Relaxed structures from a DFT study of these cases:
- MoO2Cl2 adsorbed on a full inhibitor layer of butanal (bound by butanal → C4H7O* + ½ H2; 4.0 per nm²) on bare W(110)
- the reaction MoO2Cl2 → MoOCl2* + O* at a full inhibitor layer of butanal (bound by butanal → C4H7O* + ½ H2; 4.0 per nm²) on bare W(110)
- the reaction MoO2Cl2 → MoO2Cl* + Cl* at a full inhibitor layer of butanal (bound by butanal → C4H7O* + ½ H2; 4.0 per nm²) on bare W(110)
- the reaction [C4H7O]* + MoO2Cl2 → Cl* + [C4H7O]MoO2Cl* at a full inhibitor layer of butanal (bound by butanal → C4H7O* + ½ H2; 4.0 per nm²) on bare W(110)
- MoO2Cl2 adsorbed on a full inhibitor layer of butanal (bound by butanal → C4H7O* + ½ H2; 4.0 per nm²), less one molecule per cell, on bare W(110)
- the reaction MoO2Cl2 → MoO2Cl* + Cl* at a full inhibitor layer of butanal (bound by butanal → C4H7O* + ½ H2; 4.0 per nm²), less one molecule per cell, on bare W(110)

They can include metastable forms and reference structures, such as a clean host or a free molecule. Learned potentials proposed many of the starting structures, and made any amorphous part.

A slab (C24Cl2H42MoO8W84), relaxed in r2SCAN+rVV10 with the first 42 atoms held:
161
Lattice="12.9382 0 0 -5.9863 11.47 0 0 0 27.5" pbc="T T F"
W 3.862 0.273 6
W 11.586 0.819 6
W 6.373 1.365 6
W 1.159 1.912 6
W 8.883 2.458 6
W 3.669 3.004 6
W -1.545 3.55 6
W 6.179 4.096 6
W 0.965 4.643 6
W 8.69 5.189 6
W 3.476 5.735 6
W -1.738 6.281 6
W 5.986 6.827 6
W 0.772 7.374 6
W 8.497 7.92 6
W 3.283 8.466 6
W -1.931 9.012 6
W 5.793 9.558 6
W 0.579 10.104 6
W -4.635 10.651 6
W 3.09 11.197 6
W 0 0 8.235
W 7.724 0.546 8.235
W 2.51 1.092 8.235
W 10.235 1.639 8.235
W 5.021 2.185 8.235
W -0.193 2.731 8.235
W 7.531 3.277 8.235
W 2.317 3.823 8.235
W 10.042 4.37 8.235
W 4.828 4.916 8.235
W -0.386 5.462 8.235
W 7.338 6.008 8.235
W 2.124 6.554 8.235
W -3.09 7.101 8.235
W 4.635 7.647 8.235
W -0.579 8.193 8.235
W 7.145 8.739 8.235
W 1.931 9.285 8.235
W -3.283 9.832 8.235
W 4.441 10.378 8.235
W -0.772 10.924 8.235
W 6.387 1.399 10.42
W 8.67 5.149 10.448
W -1.932 9.005 10.406
W 3.079 11.208 10.446
W 3.864 0.267 10.48
W 11.581 0.835 10.477
W 1.17 1.897 10.483
W 8.89 2.471 10.478
W 3.654 3.006 10.513
W -1.55 3.557 10.45
W 6.169 4.096 10.492
W 0.96 4.655 10.481
W 3.475 5.724 10.476
W -1.736 6.293 10.47
W 5.975 6.819 10.503
W 0.771 7.388 10.458
W 8.504 7.9 10.474
W 3.269 8.472 10.485
W 5.819 9.538 10.463
W 0.568 10.093 10.476
W -4.644 10.649 10.497
W -0.813 10.893 12.543
W 12.916 0.002 12.644
W 7.677 0.552 12.59
W 10.224 1.557 12.592
W 5.027 2.154 12.619
W 2.273 3.81 12.648
W -0.409 5.451 12.578
W -3.097 7.067 12.555
W 4.578 7.62 12.61
W 1.901 9.291 12.641
W -3.309 9.794 12.625
W -0.194 2.773 12.745
W 10.034 4.373 12.676
W 7.306 5.952 12.663
W 4.51 10.415 12.683
W 2.497 1.066 12.826
W 4.774 4.93 12.813
W 2.096 6.626 12.77
W -0.611 8.197 12.784
W 7.154 8.699 12.805
W 7.599 3.203 12.857
O 5.772 8.169 14.312
O 2.03 10.892 14.262
O 1.18 0.397 14.382
O 3.516 4.17 14.36
C 3.363 11.362 14.446
C -1.169 4.112 14.498
C 4.063 1.804 14.621
C 4.474 3.198 14.622
C 6.216 5.801 14.643
C 6.712 7.18 14.553
C 1.062 7.957 14.552
C -4.267 9.49 14.625
C -3.846 10.891 14.62
O 8.065 2.979 14.719
O 10.351 4.058 14.676
H 5.091 5.896 14.692
O -0.326 8.093 14.709
H 2.968 1.796 14.837
H -0.796 5.103 14.842
H 7.58 9.502 14.84
C -0.356 2.971 14.93
C 1.699 6.686 14.943
H 1.572 8.847 14.95
C 4.304 10.339 14.883
H 9.385 0.837 14.993
H 3.79 9.41 15.129
H -1.115 11.346 15.245
H -0.979 2.137 15.252
H 0.93 5.991 15.285
H -3.51 7.564 15.311
H 5.168 3.502 15.396
H 7.383 7.458 15.359
H -3.153 11.18 15.402
H 5.922 1.245 15.523
H 1.447 3.988 15.536
H -2.424 8.9 15.543
C 4.875 0.929 15.578
C -3.48 8.624 15.611
H 3.585 7.456 15.666
H 11.697 0.229 15.786
C 0.77 3.22 15.918
C 6.717 5.202 15.945
H 6.161 10.011 15.885
H 1.356 2.299 15.988
H 6.643 4.123 15.958
H 7.784 5.456 16
C 2.792 6.775 15.995
C 5.312 10.695 15.95
H 3.254 5.789 16.078
Mo 9.161 3.297 16.24
O 10.22 2.048 16.56
C 4.399 1.031 17.026
H 3.356 0.72 17.136
C -3.96 8.779 17.052
C 6.025 5.762 17.185
H 5.953 6.852 17.152
H 7.94 8.456 17.174
C 0.28 3.611 17.311
H -0.28 4.548 17.286
H 5.012 5.365 17.277
H 1.834 8.219 17.311
C 4.706 10.577 17.348
H 4.477 2.061 17.378
C 2.261 7.214 17.357
H -3.905 9.824 17.368
Cl 9.842 5.158 17.467
H 4.405 9.545 17.546
H 3.824 11.212 17.452
H 5.014 0.413 17.681
H -0.382 2.849 17.726
H 1.477 6.537 17.705
H -3.347 8.184 17.73
Cl 7.541 2.642 17.805
H 1.124 3.74 17.993
H 6.578 5.478 18.08
H 3.057 7.223 18.107
H 5.424 10.875 18.114

A slab (C24Cl2H42MoO8W84, net moment 0.9 μB), relaxed in r2SCAN+rVV10 with the first 42 atoms held:
161
Lattice="12.9382 0 0 -5.9863 11.47 0 0 0 27.5" pbc="T T F"
W 3.862 0.273 6
W 11.586 0.819 6
W 6.373 1.365 6
W 1.159 1.912 6
W 8.883 2.458 6
W 3.669 3.004 6
W -1.545 3.55 6
W 6.179 4.096 6
W 0.965 4.643 6
W 8.69 5.189 6
W 3.476 5.735 6
W -1.738 6.281 6
W 5.986 6.827 6
W 0.772 7.374 6
W 8.497 7.92 6
W 3.283 8.466 6
W -1.931 9.012 6
W 5.793 9.558 6
W 0.579 10.104 6
W -4.635 10.651 6
W 3.09 11.197 6
W 0 0 8.235
W 7.724 0.546 8.235
W 2.51 1.092 8.235
W 10.235 1.639 8.235
W 5.021 2.185 8.235
W -0.193 2.731 8.235
W 7.531 3.277 8.235
W 2.317 3.823 8.235
W 10.042 4.37 8.235
W 4.828 4.916 8.235
W -0.386 5.462 8.235
W 7.338 6.008 8.235
W 2.124 6.554 8.235
W -3.09 7.101 8.235
W 4.635 7.647 8.235
W -0.579 8.193 8.235
W 7.145 8.739 8.235
W 1.931 9.285 8.235
W -3.283 9.832 8.235
W 4.441 10.378 8.235
W -0.772 10.924 8.235
W 6.389 1.4 10.421
W -1.549 3.555 10.449
W -1.932 9.005 10.406
W 3.078 11.207 10.445
W 3.864 0.267 10.48
W 11.583 0.833 10.473
W 1.17 1.898 10.484
W 8.89 2.47 10.472
W 3.655 3.008 10.514
W 6.168 4.097 10.494
W 0.96 4.655 10.48
W 8.668 5.145 10.453
W 3.474 5.725 10.475
W -1.737 6.291 10.47
W 5.976 6.819 10.503
W 0.77 7.388 10.458
W 8.503 7.899 10.474
W 3.268 8.472 10.486
W 5.819 9.538 10.463
W 0.568 10.092 10.476
W -4.644 10.649 10.497
W -0.812 10.894 12.542
W 12.915 0.005 12.643
W 7.681 0.555 12.587
W 10.226 1.561 12.584
W 5.032 2.155 12.614
W -0.41 5.455 12.574
W -3.097 7.067 12.553
W 4.578 7.621 12.611
W 1.902 9.294 12.641
W -3.309 9.793 12.625
W -0.198 2.773 12.745
W 2.274 3.812 12.652
W 10.037 4.365 12.682
W 7.304 5.954 12.667
W 4.508 10.415 12.683
W 2.494 1.066 12.823
W 4.769 4.939 12.811
W 2.093 6.626 12.771
W -0.611 8.198 12.785
W 7.153 8.7 12.804
W 7.603 3.202 12.884
O 5.77 8.175 14.312
O 2.035 10.902 14.264
O 1.179 0.399 14.381
O 3.529 4.162 14.359
C 3.369 11.372 14.441
C -1.175 4.134 14.499
C 4.069 1.797 14.617
C 4.488 3.188 14.616
C 6.71 7.184 14.553
C 1.064 7.963 14.55
C -4.269 9.491 14.625
C -3.848 10.892 14.619
O 8.01 3.004 14.744
O 10.348 4.106 14.696
C 6.211 5.807 14.651
H 5.087 5.902 14.693
O -0.324 8.1 14.709
H 2.974 1.793 14.837
H -0.785 5.125 14.824
H 7.578 9.502 14.839
C -0.36 2.992 14.927
C 1.702 6.693 14.945
H 1.575 8.854 14.945
C 4.31 10.352 14.884
H 9.393 0.852 14.98
H 3.796 9.423 15.131
H -0.981 2.155 15.245
H -1.114 11.333 15.232
H 0.933 6 15.29
H -3.512 7.565 15.31
H 5.187 3.488 15.386
H 7.382 7.463 15.358
H -3.153 11.18 15.4
H 5.928 1.228 15.513
H 1.443 4.008 15.533
H -2.425 8.902 15.542
C 4.88 0.914 15.568
C -3.481 8.626 15.61
H 3.589 7.466 15.662
H 11.704 0.241 15.786
C 0.766 3.239 15.915
H 6.165 10.023 15.89
H 1.353 2.318 15.981
H 6.623 4.144 15.994
C 6.704 5.221 15.964
H 7.773 5.467 16.017
C 2.798 6.784 15.993
C 5.316 10.709 15.952
H 3.262 5.798 16.074
Mo 9.168 3.302 16.259
O 10.245 2.068 16.572
C 4.407 1.012 17.017
H 3.364 0.705 17.129
H 5.945 6.893 17.149
C -3.96 8.78 17.052
C 6.015 5.802 17.195
H 7.941 8.455 17.175
C 0.28 3.627 17.31
H -0.288 4.559 17.287
H 5.001 5.41 17.294
H 1.841 8.225 17.313
C 4.708 10.594 17.349
H 4.49 2.042 17.373
C 2.27 7.221 17.357
H -3.907 9.825 17.367
Cl 9.819 5.146 17.519
H 4.406 9.562 17.548
H 3.826 11.229 17.451
H 5.022 0.39 17.669
H -0.373 2.859 17.729
H 1.489 6.543 17.707
H -3.345 8.187 17.73
Cl 7.538 2.615 17.796
H 1.126 3.764 17.989
H 6.569 5.529 18.094
H 3.068 7.232 18.105
H 5.425 10.892 18.117

A slab (C24Cl2H42MoO8W84), relaxed in r2SCAN+rVV10 with the first 42 atoms held:
161
Lattice="12.9382 0 0 -5.9863 11.47 0 0 0 27.5" pbc="T T F"
W 3.862 0.273 6
W 11.586 0.819 6
W 6.373 1.365 6
W 1.159 1.912 6
W 8.883 2.458 6
W 3.669 3.004 6
W -1.545 3.55 6
W 6.179 4.096 6
W 0.965 4.643 6
W 8.69 5.189 6
W 3.476 5.735 6
W -1.738 6.281 6
W 5.986 6.827 6
W 0.772 7.374 6
W 8.497 7.92 6
W 3.283 8.466 6
W -1.931 9.012 6
W 5.793 9.558 6
W 0.579 10.104 6
W -4.635 10.651 6
W 3.09 11.197 6
W 0 0 8.235
W 7.724 0.546 8.235
W 2.51 1.092 8.235
W 10.235 1.639 8.235
W 5.021 2.185 8.235
W -0.193 2.731 8.235
W 7.531 3.277 8.235
W 2.317 3.823 8.235
W 10.042 4.37 8.235
W 4.828 4.916 8.235
W -0.386 5.462 8.235
W 7.338 6.008 8.235
W 2.124 6.554 8.235
W -3.09 7.101 8.235
W 4.635 7.647 8.235
W -0.579 8.193 8.235
W 7.145 8.739 8.235
W 1.931 9.285 8.235
W -3.283 9.832 8.235
W 4.441 10.378 8.235
W -0.772 10.924 8.235
W 6.387 1.395 10.415
W -1.552 3.546 10.448
W -1.935 9.005 10.401
W 3.862 0.261 10.472
W 11.586 0.837 10.488
W 1.183 1.892 10.465
W 8.891 2.461 10.476
W 3.655 3.009 10.499
W 6.173 4.106 10.511
W 0.958 4.658 10.481
W 8.67 5.152 10.476
W 3.477 5.726 10.476
W -1.725 6.296 10.463
W 5.975 6.821 10.519
W 0.775 7.386 10.458
W 8.49 7.895 10.487
W 3.271 8.476 10.485
W 5.812 9.543 10.469
W 0.567 10.087 10.471
W -4.644 10.647 10.495
W 3.087 11.214 10.455
W -3.032 7.124 12.539
W -0.82 10.885 12.523
W 7.691 0.559 12.575
W 5.011 2.16 12.603
W 2.295 3.807 12.641
W 10.025 4.344 12.592
W -0.389 5.433 12.578
W 4.555 7.632 12.612
W 1.889 9.284 12.636
W 6.93 11.46 12.635
W 10.2 1.611 12.672
W -0.128 2.771 12.701
W -3.325 9.774 12.661
W 4.498 10.462 12.698
W 2.507 1.051 12.81
W 7.529 3.165 12.837
W 4.773 4.933 12.824
W 7.262 5.954 12.781
W 2.091 6.625 12.763
W -0.615 8.204 12.798
W 7.13 8.739 12.812
O 1.948 10.852 14.249
O 5.71 8.223 14.318
O 1.178 0.462 14.366
O 10.437 3.158 14.442
O 3.508 4.167 14.371
C -1.154 3.701 14.526
Cl 9.288 5.848 14.51
C 3.264 11.335 14.478
C 4.091 1.804 14.614
C 4.487 3.205 14.598
C 6.615 7.217 14.6
C 1.015 7.948 14.556
C -3.848 10.961 14.601
O 7.945 3.145 14.702
H 4.976 5.956 14.734
O -0.37 8.122 14.719
C -4.277 9.564 14.689
C 6.092 5.85 14.752
H 7.556 9.595 14.832
H 3.006 1.782 14.852
C -0.159 2.746 14.94
C 1.578 6.63 14.912
C 4.226 10.335 14.897
H -1.158 4.689 15.01
H 1.554 8.799 14.99
H 9.249 0.788 15.055
H 3.755 9.376 15.111
H -0.598 1.783 15.19
H 0.747 5.976 15.201
H -1.089 11.348 15.238
H 5.203 3.514 15.347
H 5.98 1.234 15.433
H 7.314 7.512 15.381
H -3.152 11.263 15.378
C 4.933 0.936 15.55
H 1.407 4.064 15.628
H 3.435 7.325 15.746
H -3.617 7.793 15.792
H -2.53 9.132 15.844
H 6.176 10.245 15.805
H 11.377 0.33 15.946
C -3.594 8.875 15.872
H 1.623 2.377 16.033
C 0.874 3.17 15.958
C 2.617 6.647 16.018
C 5.21 10.722 15.976
Mo 9.243 3.297 16.104
H 6.547 4.186 16.126
C 6.516 5.274 16.106
H 3.058 5.652 16.087
H 7.541 5.596 16.28
O 9.558 1.834 16.842
C 4.528 1.064 17.018
H 3.494 0.752 17.183
H 5.563 6.869 17.239
C -4.218 9.288 17.204
H 4.612 2.103 17.349
C 0.259 3.401 17.338
H -0.457 4.227 17.324
H 4.685 5.34 17.288
C 5.681 5.782 17.277
H 1.616 8.065 17.33
H 7.684 8.941 17.277
H -4.233 10.374 17.327
C 2.033 7.056 17.368
H 4.573 9.237 17.418
C 4.7 10.322 17.359
H 3.736 10.788 17.568
H 5.17 0.454 17.655
H -0.277 2.513 17.683
Cl 9.544 4.941 17.711
H 1.228 6.378 17.664
H -3.665 8.858 18.041
H 1.031 3.641 18.074
H 5.399 10.625 18.142
H 6.174 5.531 18.219
H 2.795 7.039 18.152

A slab (C24Cl2H42MoO8W84), relaxed in r2SCAN+rVV10 with the first 42 atoms held:
161
Lattice="12.9382 0 0 -5.9863 11.47 0 0 0 27.5" pbc="T T F"
W 3.862 0.273 6
W 11.586 0.819 6
W 6.373 1.365 6
W 1.159 1.912 6
W 8.883 2.458 6
W 3.669 3.004 6
W -1.545 3.55 6
W 6.179 4.096 6
W 0.965 4.643 6
W 8.69 5.189 6
W 3.476 5.735 6
W -1.738 6.281 6
W 5.986 6.827 6
W 0.772 7.374 6
W 8.497 7.92 6
W 3.283 8.466 6
W -1.931 9.012 6
W 5.793 9.558 6
W 0.579 10.104 6
W -4.635 10.651 6
W 3.09 11.197 6
W 0 0 8.235
W 7.724 0.546 8.235
W 2.51 1.092 8.235
W 10.235 1.639 8.235
W 5.021 2.185 8.235
W -0.193 2.731 8.235
W 7.531 3.277 8.235
W 2.317 3.823 8.235
W 10.042 4.37 8.235
W 4.828 4.916 8.235
W -0.386 5.462 8.235
W 7.338 6.008 8.235
W 2.124 6.554 8.235
W -3.09 7.101 8.235
W 4.635 7.647 8.235
W -0.579 8.193 8.235
W 7.145 8.739 8.235
W 1.931 9.285 8.235
W -3.283 9.832 8.235
W 4.441 10.378 8.235
W -0.772 10.924 8.235
W 6.403 1.379 10.43
W -1.937 9.006 10.404
W 3.868 0.254 10.473
W 11.607 0.855 10.459
W 1.19 1.895 10.465
W 8.895 2.461 10.486
W 3.659 3.002 10.488
W -1.554 3.552 10.46
W 6.176 4.107 10.502
W 0.958 4.661 10.477
W 8.657 5.175 10.461
W 3.48 5.721 10.469
W -1.73 6.303 10.465
W 5.976 6.827 10.514
W 0.77 7.382 10.454
W 8.483 7.907 10.488
W 3.268 8.461 10.467
W 5.806 9.557 10.478
W 0.572 10.085 10.479
W -4.637 10.652 10.5
W 3.107 11.215 10.487
W -3.055 7.136 12.549
W -0.803 10.878 12.538
W 12.907 0.016 12.627
W 7.742 0.543 12.639
W 4.995 2.143 12.587
W 2.314 3.808 12.63
W 9.977 4.424 12.573
W -0.385 5.428 12.599
W 4.55 7.628 12.595
W 1.889 9.269 12.632
W 4.483 10.48 12.601
W 10.199 1.679 12.744
W -0.081 2.794 12.699
W -3.334 9.785 12.674
W 2.513 1.055 12.814
W 7.484 3.2 12.785
W 4.783 4.931 12.814
W 7.216 6.007 12.837
W 2.097 6.611 12.757
W -0.61 8.192 12.794
W 7.147 8.737 12.825
O 10.618 3.218 14.244
O 5.634 8.333 14.289
O 2.086 10.597 14.284
O 1.181 0.483 14.359
O 3.526 4.179 14.362
H 4.128 11.217 14.408
C -1.017 3.784 14.496
Cl 9.225 5.855 14.502
C 4.093 1.813 14.605
C 4.499 3.21 14.574
C 6.56 7.342 14.621
C 1.001 7.875 14.57
C -3.848 10.983 14.607
O 7.422 3.396 14.717
O -0.389 8.031 14.712
C -4.307 9.598 14.71
H 3.007 1.806 14.841
C 6.045 5.975 14.828
H 4.937 6.066 14.818
C 3.364 10.409 14.768
C 1.589 6.565 14.907
H 7.532 9.664 14.872
C -0.108 2.755 14.952
H 1.514 8.722 15.025
H -1.102 4.726 15.055
H -0.633 1.841 15.238
Mo 8.908 2.37 15.152
H 0.781 5.879 15.185
H -1.125 11.349 15.243
H 5.267 3.518 15.268
H 5.975 1.209 15.422
H 7.236 7.67 15.406
H -3.156 11.288 15.385
C 4.924 0.94 15.543
H 1.52 3.994 15.635
H 3.368 7.384 15.778
H -3.733 7.814 15.827
H -2.54 9.065 15.796
C -3.618 8.893 15.878
H 5.683 10.376 15.916
O 8.341 1.068 16.048
H 1.669 2.295 16.02
C 0.954 3.12 15.96
C 2.619 6.622 16.025
C 3.605 9.985 16.019
H 3.148 5.668 16.083
C 6.473 5.426 16.205
H 7.555 5.331 16.262
H 6.107 4.416 16.366
C 4.95 10.022 16.649
H 2.756 9.738 16.652
H 5.257 9.008 16.932
C 4.538 1.096 17.013
Cl 9.74 3.615 17.001
H 3.496 0.821 17.195
C -4.145 9.388 17.225
H 4.663 2.134 17.33
H 1.412 7.874 17.334
H 7.726 9.173 17.328
H -4.023 10.467 17.337
C 0.38 3.355 17.358
H -0.318 4.193 17.37
C 5.987 6.286 17.371
H 4.905 6.423 17.356
C 1.977 6.939 17.375
H 6.45 7.275 17.375
H 5.171 0.474 17.648
H 10.677 0.477 17.631
H -0.17 2.478 17.708
H 1.28 6.151 17.666
C 4.959 10.921 17.889
H 1.182 3.564 18.07
H -3.624 8.902 18.052
H 2.727 7.033 18.166
H 6.254 5.804 18.314
H 5.948 10.927 18.352
H 4.239 10.571 18.631

A slab (C24H42O6W84), relaxed in r2SCAN+rVV10 with the first 42 atoms held:
156
Lattice="12.9382 0 0 -5.9863 11.47 0 0 0 25" pbc="T T F"
W 3.862 0.273 6
W 11.586 0.819 6
W 6.373 1.365 6
W 1.159 1.912 6
W 8.883 2.458 6
W 3.669 3.004 6
W -1.545 3.55 6
W 6.179 4.096 6
W 0.965 4.643 6
W 8.69 5.189 6
W 3.476 5.735 6
W -1.738 6.281 6
W 5.986 6.827 6
W 0.772 7.374 6
W 8.497 7.92 6
W 3.283 8.466 6
W -1.931 9.012 6
W 5.793 9.558 6
W 0.579 10.104 6
W -4.635 10.651 6
W 3.09 11.197 6
W 0 0 8.235
W 7.724 0.546 8.235
W 2.51 1.092 8.235
W 10.235 1.639 8.235
W 5.021 2.185 8.235
W -0.193 2.731 8.235
W 7.531 3.277 8.235
W 2.317 3.823 8.235
W 10.042 4.37 8.235
W 4.828 4.916 8.235
W -0.386 5.462 8.235
W 7.338 6.008 8.235
W 2.124 6.554 8.235
W -3.09 7.101 8.235
W 4.635 7.647 8.235
W -0.579 8.193 8.235
W 7.145 8.739 8.235
W 1.931 9.285 8.235
W -3.283 9.832 8.235
W 4.441 10.378 8.235
W -0.772 10.924 8.235
W 6.385 1.357 10.415
W 8.685 5.199 10.41
W -1.932 9.005 10.408
W 3.865 0.259 10.482
W 11.59 0.858 10.478
W 1.185 1.897 10.471
W 8.885 2.461 10.477
W 3.658 3 10.498
W -1.554 3.568 10.462
W 6.181 4.089 10.487
W 0.955 4.661 10.489
W 3.487 5.724 10.479
W -1.727 6.303 10.48
W 5.976 6.83 10.504
W 0.774 7.383 10.472
W 8.491 7.917 10.478
W 3.267 8.461 10.481
W 5.8 9.558 10.489
W 0.578 10.085 10.49
W -4.648 10.651 10.505
W 3.099 11.205 10.469
W -0.797 10.882 12.545
W 12.915 0.003 12.648
W 7.745 0.581 12.638
W 5.008 2.141 12.631
W 7.496 3.236 12.578
W 2.293 3.795 12.639
W 9.961 4.424 12.615
W -0.436 5.411 12.631
W -3.098 7.081 12.564
W 4.577 7.614 12.635
W -3.319 9.79 12.638
W 4.479 10.466 12.595
W 10.194 1.678 12.664
W -0.109 2.787 12.732
W 7.305 5.98 12.664
W 1.91 9.311 12.669
W 2.509 1.052 12.824
W 4.796 4.916 12.804
W 2.104 6.616 12.763
W -0.605 8.197 12.787
W 7.136 8.696 12.846
O 10.363 3.212 14.247
O 1.201 0.395 14.396
O 3.525 4.191 14.366
O 5.746 8.099 14.382
O 2.032 10.769 14.38
C -1.254 3.722 14.477
H 4.101 11.242 14.47
C 4.073 1.82 14.646
C 4.489 3.221 14.619
C 6.724 7.136 14.626
C 1.044 7.896 14.552
C -3.833 10.886 14.628
C 6.33 5.718 14.653
O -0.347 8.034 14.713
C -4.267 9.489 14.655
H 2.987 1.807 14.88
C -0.325 2.685 14.93
H 5.241 5.693 14.878
C 1.665 6.605 14.92
H 7.576 9.509 14.872
H -1.276 4.665 15.046
H 1.557 8.761 14.986
C 3.254 10.659 14.966
H -0.86 1.784 15.244
H 0.877 5.908 15.229
H -3.517 7.57 15.345
H -1.107 11.372 15.295
H 5.187 3.531 15.389
H 7.158 3.836 15.374
H 7.397 7.438 15.423
H -3.126 11.174 15.4
H 5.943 1.259 15.516
C 4.894 0.959 15.607
H 1.302 3.944 15.593
H 8.181 5.219 15.608
C -3.483 8.629 15.643
H -2.426 8.901 15.573
C 7.136 4.897 15.664
H 3.448 7.49 15.722
C 0.727 3.083 15.943
H 1.439 2.258 16.032
H 3.304 5.766 16.024
C 2.738 6.7 15.995
H 5.592 10.436 15.997
C 3.497 10.194 16.196
H 2.661 9.884 16.821
C 4.875 10.11 16.76
H 5.117 9.06 16.972
C 4.442 1.086 17.061
C 6.62 5.05 17.095
C -3.962 8.792 17.086
H 3.402 0.773 17.189
H 5.579 4.726 17.181
H 7.921 8.524 17.194
C 0.136 3.371 17.324
H -0.56 4.213 17.293
H 4.512 2.124 17.396
H 6.661 6.095 17.41
C 2.143 6.978 17.374
H 1.528 7.883 17.364
H -3.859 9.831 17.409
H 5.061 0.475 17.721
H -0.411 2.503 17.7
H 1.498 6.154 17.691
H 10.824 0.524 17.833
H 7.217 4.462 17.796
H -3.381 8.169 17.768
H 0.92 3.614 18.044
C 5.04 10.94 18.033
H 2.923 7.105 18.131
H 6.056 10.855 18.426
H 4.349 10.609 18.811

A slab (C24H42O6W84), relaxed in r2SCAN+rVV10 with the first 42 atoms held:
156
Lattice="12.9382 0 0 -5.9863 11.47 0 0 0 25" pbc="T T F"
W 3.862 0.273 6
W 11.586 0.819 6
W 6.373 1.365 6
W 1.159 1.912 6
W 8.883 2.458 6
W 3.669 3.004 6
W -1.545 3.55 6
W 6.179 4.096 6
W 0.965 4.643 6
W 8.69 5.189 6
W 3.476 5.735 6
W -1.738 6.281 6
W 5.986 6.827 6
W 0.772 7.374 6
W 8.497 7.92 6
W 3.283 8.466 6
W -1.931 9.012 6
W 5.793 9.558 6
W 0.579 10.104 6
W -4.635 10.651 6
W 3.09 11.197 6
W 0 0 8.235
W 7.724 0.546 8.235
W 2.51 1.092 8.235
W 10.235 1.639 8.235
W 5.021 2.185 8.235
W -0.193 2.731 8.235
W 7.531 3.277 8.235
W 2.317 3.823 8.235
W 10.042 4.37 8.235
W 4.828 4.916 8.235
W -0.386 5.462 8.235
W 7.338 6.008 8.235
W 2.124 6.554 8.235
W -3.09 7.101 8.235
W 4.635 7.647 8.235
W -0.579 8.193 8.235
W 7.145 8.739 8.235
W 1.931 9.285 8.235
W -3.283 9.832 8.235
W 4.441 10.378 8.235
W -0.772 10.924 8.235
W 6.376 1.369 10.407
W 8.691 5.178 10.405
W -1.931 9.014 10.395
W 3.862 0.269 10.479
W 11.579 0.84 10.491
W 1.168 1.905 10.483
W 8.897 2.474 10.481
W 3.656 3.008 10.503
W -1.541 3.561 10.469
W 6.182 4.086 10.477
W 0.96 4.661 10.504
W 3.495 5.724 10.478
W -1.741 6.263 10.484
W 5.974 6.824 10.497
W 0.769 7.39 10.468
W 8.496 7.908 10.476
W 3.271 8.487 10.504
W 5.814 9.543 10.472
W 0.584 10.108 10.477
W -4.648 10.651 10.499
W 3.08 11.203 10.469
W -3.127 7.057 12.539
W 7.662 0.573 12.629
W 10.183 1.585 12.626
W 5.005 2.145 12.636
W 7.533 3.245 12.567
W 2.276 3.791 12.649
W 7.31 5.962 12.63
W 4.621 7.629 12.645
W -0.635 8.246 12.606
W -3.296 9.79 12.628
W -0.809 10.893 12.563
W 6.923 11.445 12.638
W -0.413 5.482 12.658
W 2.206 6.636 12.745
W 1.869 9.269 12.704
W 4.511 10.426 12.731
W 2.488 1.086 12.81
W -0.202 2.805 12.762
W 10.019 4.371 12.786
W 4.824 4.878 12.829
W 7.146 8.703 12.819
O -0.279 7.106 14.276
O 2.013 10.867 14.297
O 1.199 0.38 14.366
O 3.506 4.213 14.381
O 5.847 8.052 14.393
C -1.253 4.095 14.547
C 1.061 7.564 14.503
C 3.336 11.373 14.493
C 4.06 1.845 14.644
C 4.475 3.249 14.619
C 6.378 5.669 14.646
C 6.802 7.07 14.622
C -4.222 9.476 14.642
C -3.819 10.882 14.612
O 10.294 4.212 14.713
H 2.97 1.839 14.872
C -0.607 2.821 14.927
H 5.285 5.673 14.866
C 1.956 6.492 14.94
H 7.632 9.441 14.882
C 4.302 10.368 14.931
H 9.32 0.854 15.048
H -0.75 4.986 14.954
H 1.085 8.504 15.072
H 11.559 2.109 15.235
H 1.393 5.603 15.223
H 3.796 9.442 15.199
H 7.166 3.761 15.333
H -3.401 7.566 15.295
H -1.122 11.409 15.333
H 5.169 3.551 15.397
H 7.509 7.359 15.393
H -3.121 11.193 15.383
H -2.343 8.93 15.507
C 4.863 0.999 15.634
H 5.912 1.305 15.566
C 7.174 4.82 15.636
H 8.226 5.112 15.573
C -3.39 8.625 15.603
H 6.349 10.696 15.6
H 1.259 3.605 15.671
H 3.637 7.64 15.665
C 0.473 2.913 15.994
C 3.002 6.811 15.984
C 5.33 10.768 15.98
H 0.952 1.935 16.088
H 3.661 5.942 16.073
H 11.184 0.356 16.238
H 5.366 8.864 17.004
C 4.369 1.148 17.072
C 6.683 4.966 17.076
C -3.838 8.756 17.058
H 3.327 0.83 17.174
H 5.642 4.65 17.185
H 8.064 8.433 17.19
C 5.201 9.919 17.241
C -0.079 3.352 17.349
H -0.545 4.34 17.286
H 1.756 8 17.312
H 4.419 2.193 17.389
H 6.737 6.01 17.396
C 2.391 7.112 17.351
H -3.78 9.797 17.385
H -0.842 2.653 17.703
H 1.773 6.278 17.692
H -3.208 8.158 17.719
H 4.202 10.007 17.675
H 4.972 0.557 17.763
H 7.291 4.372 17.762
H 5.93 10.215 17.998
H 0.71 3.401 18.104
H 3.167 7.29 18.1
